Relaxed structures from a DFT study of interstitial S at the asymmetric 52.2° grain boundary (3 -4 0)/(2 -11 10) (Σ75) in bcc Mo

They can include metastable forms and reference structures, such as a clean host or a free molecule. Learned potentials proposed many of the starting structures, and made any amorphous part.

The boundary with its guest (Mo294S2), relaxed in r2SCAN:
296
Lattice="9.4523 0 -0.0021 -3.1508 15.7539 0.0007 1.8786 -2.38 31.5134" pbc="T T T"
Mo -1.575 7.877 0
Mo 4.718 7.879 0.005
Mo 0.028 5.67 0.309
Mo 3.179 5.672 0.313
Mo 6.33 5.67 0.312
Mo 1.612 3.47 0.62
Mo 4.762 3.473 0.628
Mo 7.912 3.467 0.628
Mo 0.013 1.259 0.937
Mo 3.173 1.259 0.925
Mo 6.319 1.258 0.944
Mo -1.593 14.807 1.248
Mo 1.576 14.8 1.249
Mo 4.703 14.805 1.264
Mo -0.04 12.622 1.579
Mo 3.113 12.607 1.594
Mo 6.254 12.614 1.581
Mo -1.619 10.403 1.887
Mo 1.537 10.41 1.9
Mo 4.68 10.404 1.906
Mo -0.011 8.185 2.207
Mo 3.133 8.179 2.21
Mo 6.285 8.178 2.209
Mo 1.607 5.981 2.534
Mo 4.76 5.98 2.545
Mo 7.903 5.972 2.549
Mo 0.052 3.807 2.818
Mo 3.217 3.806 2.817
Mo 6.362 3.8 2.836
Mo 1.621 1.618 3.087
Mo 4.774 1.568 3.121
Mo 7.914 1.567 3.13
Mo 0.024 15.126 3.43
Mo 3.105 15.102 3.5
Mo 6.234 15.107 3.461
Mo -1.673 12.886 3.786
Mo 1.5 12.949 3.818
Mo 4.638 12.938 3.833
Mo 3.053 10.737 4.104
Mo -0.085 10.762 4.065
Mo 6.203 10.758 4.079
Mo 7.836 8.484 4.347
Mo 1.553 8.489 4.388
Mo 4.666 8.485 4.386
Mo 0.056 6.269 4.789
Mo 3.243 6.253 4.772
Mo 6.379 6.251 4.838
Mo 1.709 4.082 5.03
Mo 4.865 4.086 5.068
Mo 8.017 4.082 5.073
S -1.527 15.11 5.12
Mo 0.144 1.859 5.206
Mo 3.286 1.88 5.211
Mo 6.435 1.888 5.232
Mo 7.646 -0.339 5.807
Mo 4.679 -0.382 5.895
Mo -0.246 13.289 6.141
Mo 1.382 11.111 6.227
Mo 2.947 13.276 6.16
Mo -1.794 11.059 6.262
Mo 4.495 11.082 6.306
Mo 6.056 13.257 6.263
Mo 6.174 8.799 6.369
Mo -0.119 8.878 6.384
Mo 3.033 8.737 6.556
Mo 1.766 6.477 6.965
Mo 0.831 -0.07 7.149
Mo 4.961 6.595 7.203
Mo 5.04 1.899 7.316
Mo 0.306 4.248 7.285
Mo 6.584 4.193 7.347
Mo 8.286 1.954 7.352
Mo 2.096 2.247 7.435
Mo 3.519 4.425 7.365
Mo 8.107 6.352 7.372
Mo 0.679 8.115 8.549
Mo 7.398 8.869 8.485
Mo 4.735 9.531 8.53
Mo -0.462 11.09 8.521
Mo 2.15 10.307 8.577
Mo 6.301 11.755 8.627
Mo 3.692 12.503 8.641
Mo 1.073 13.299 8.599
Mo 5.683 -0.263 8.896
Mo -1.604 13.928 8.867
Mo 5.117 14.745 8.877
Mo 3.048 0.419 9.187
Mo 0.322 1.188 9.468
Mo 7.054 2.001 9.546
Mo 4.48 2.791 9.576
Mo 1.852 3.443 9.687
Mo 8.635 4.154 9.68
Mo 6.059 5.014 9.766
Mo 3.47 5.713 9.84
Mo 0.899 6.247 10.12
Mo 7.778 7.055 10.265
Mo 5.169 7.82 10.342
Mo 2.616 8.589 10.54
Mo -0.046 9.354 10.677
Mo 6.792 10.075 10.722
Mo 4.17 10.809 10.787
Mo 1.536 11.561 10.832
Mo -1.093 12.283 10.91
Mo 5.701 13.007 10.986
Mo 3.068 13.746 11.047
Mo 0.457 14.469 11.151
Mo 0.929 -0.582 11.303
Mo 7.712 0.147 11.425
Mo 5.092 0.888 11.514
Mo 2.48 1.622 11.634
Mo 9.273 2.361 11.77
Mo 6.643 3.122 11.864
Mo 4.028 3.857 11.934
Mo 1.409 4.563 12.065
Mo 8.231 5.298 12.178
Mo 5.624 6.046 12.283
Mo 3.024 6.77 12.39
Mo 0.417 7.515 12.543
Mo 7.25 8.255 12.649
Mo 4.657 9.005 12.773
Mo 2.044 9.745 12.869
Mo -0.586 10.497 12.97
Mo 6.234 11.225 13.055
Mo 3.602 11.966 13.137
Mo 0.977 12.691 13.227
Mo -1.667 13.42 13.328
Mo 5.144 14.154 13.42
Mo 5.656 -0.877 13.522
Mo 3.022 -0.151 13.624
Mo 9.84 0.588 13.74
Mo 7.193 1.317 13.843
Mo 4.569 2.05 13.945
Mo 1.952 2.789 14.055
Mo 8.77 3.525 14.161
Mo 6.146 4.264 14.266
Mo 3.536 4.997 14.38
Mo 0.918 5.735 14.492
Mo 7.753 6.475 14.604
Mo 5.138 7.209 14.713
Mo 2.527 7.949 14.83
Mo -0.088 8.697 14.944
Mo 6.744 9.435 15.053
Mo 4.119 10.168 15.158
Mo 1.498 10.91 15.261
Mo -1.13 11.646 15.359
Mo 5.687 12.372 15.457
Mo 3.056 13.104 15.556
Mo 0.424 13.841 15.655
Mo 10.388 -1.19 15.755
Mo 7.749 -0.467 15.858
Mo 5.117 0.27 15.958
Mo 2.486 1.002 16.057
Mo 9.303 1.728 16.154
Mo 6.675 2.464 16.253
Mo 4.054 3.206 16.355
Mo 1.429 3.939 16.461
Mo 8.261 4.677 16.57
Mo 5.646 5.425 16.684
Mo 3.036 6.165 16.801
Mo 0.42 6.899 16.909
Mo 7.255 7.639 17.021
Mo 4.637 8.377 17.134
Mo 2.027 9.11 17.248
Mo -0.596 9.849 17.353
Mo 6.221 10.585 17.459
Mo 3.604 11.323 17.569
Mo 0.98 12.057 17.671
Mo -1.667 12.786 17.774
Mo 5.151 13.525 17.89
Mo 2.517 14.251 17.992
Mo 3.029 -0.78 18.093
Mo 9.84 -0.046 18.186
Mo 7.196 0.683 18.287
Mo 4.571 1.408 18.377
Mo 1.939 2.149 18.459
Mo 8.759 2.877 18.544
Mo 6.129 3.629 18.645
Mo 3.516 4.368 18.741
Mo 0.923 5.119 18.864
Mo 7.756 5.859 18.971
Mo 5.149 6.604 19.124
Mo 2.549 7.327 19.231
Mo -0.058 8.075 19.336
Mo 6.764 8.811 19.449
Mo 4.145 9.517 19.58
Mo 1.53 10.252 19.65
Mo -1.1 11.013 19.744
Mo 5.693 11.752 19.88
Mo 3.081 12.486 20
Mo 0.461 13.227 20.089
Mo 7.244 13.956 20.211
Mo 7.716 -1.095 20.362
Mo 5.105 -0.372 20.466
Mo 2.472 0.367 20.527
Mo 9.266 1.091 20.604
Mo 6.637 1.813 20.682
Mo 4.003 2.565 20.727
Mo 1.381 3.298 20.792
Mo 8.219 4.02 20.837
Mo 5.557 4.785 20.974
Mo 3.004 5.554 21.172
Mo 0.395 6.319 21.249
Mo 7.274 7.127 21.394
Mo 4.703 7.661 21.674
Mo 2.114 8.36 21.747
Mo -0.462 9.22 21.834
Mo 6.321 9.931 21.827
Mo 3.693 10.582 21.938
Mo 1.12 11.373 21.968
Mo 7.852 12.186 22.046
Mo 5.125 12.955 22.327
Mo 3.057 -1.371 22.637
Mo 9.778 -0.554 22.647
Mo 2.49 13.637 22.618
Mo 7.1 0.075 22.915
Mo 4.481 0.871 22.873
Mo 1.872 1.619 22.887
Mo 6.023 3.067 22.937
Mo 8.635 2.284 22.993
Mo 3.438 3.843 22.984
Mo 0.775 4.505 23.029
Mo 7.494 5.259 22.965
Mo 0.066 7.022 24.142
Mo 4.654 8.949 24.149
Mo 6.078 11.127 24.079
Mo 7.867 9.126 24.229
Mo 1.59 9.181 24.167
Mo -0.113 11.42 24.161
Mo 3.133 11.475 24.198
Mo 3.212 6.779 24.311
Mo 7.342 13.444 24.364
Mo 6.407 6.897 24.549
Mo 5.14 4.636 24.958
Mo 8.292 4.496 25.13
Mo 1.999 4.575 25.144
Mo 3.678 2.292 25.208
Mo 2.118 0.117 25.251
Mo 6.791 2.263 25.286
Mo 9.967 2.315 25.252
Mo 5.226 0.098 25.354
Mo 8.419 0.085 25.373
Mo 3.494 13.755 25.619
Mo 0.527 13.713 25.707
Mo 1.738 11.486 26.281
Mo 4.887 11.494 26.303
Mo 8.029 11.515 26.307
S 9.707 -1.736 26.392
Mo 0.156 9.291 26.44
Mo 3.308 9.288 26.445
Mo 6.464 9.292 26.484
Mo 1.794 7.123 26.676
Mo 4.93 7.121 26.742
Mo 8.117 7.105 26.725
Mo 3.507 4.889 27.128
Mo 6.62 4.885 27.125
Mo 0.337 4.89 27.167
Mo 1.97 2.616 27.435
Mo 5.12 2.637 27.41
Mo 8.259 2.612 27.449
Mo 3.535 0.436 27.681
Mo 6.673 0.425 27.696
Mo 9.846 0.488 27.728
Mo 5.068 -1.729 28.014
Mo 8.149 -1.752 28.084
Mo 1.939 -1.733 28.053
Mo 0.259 11.807 28.384
Mo 3.399 11.806 28.393
Mo 6.552 11.756 28.427
Mo 1.811 9.574 28.678
Mo 4.957 9.568 28.697
Mo 8.121 9.567 28.696
Mo 0.27 7.402 28.965
Mo 3.413 7.394 28.969
Mo 6.566 7.393 28.98
Mo 1.888 5.196 29.305
Mo 5.04 5.195 29.304
Mo 8.184 5.189 29.307
Mo 3.493 2.97 29.608
Mo 6.636 2.964 29.614
Mo 9.792 2.97 29.627
Mo 1.919 0.76 29.932
Mo 5.06 0.767 29.92
Mo 8.213 0.752 29.935
Mo 3.47 -1.431 30.25
Mo 6.597 -1.426 30.265
Mo 9.766 -1.433 30.266
Mo 1.854 12.116 30.57
Mo 5.001 12.115 30.589
Mo 8.16 12.115 30.577
Mo 0.261 9.907 30.886
Mo 3.412 9.901 30.886
Mo 6.562 9.903 30.894
Mo 1.843 7.704 31.202
Mo 4.994 7.702 31.201
Mo 8.145 7.703 31.205
Mo 3.455 5.495 31.509
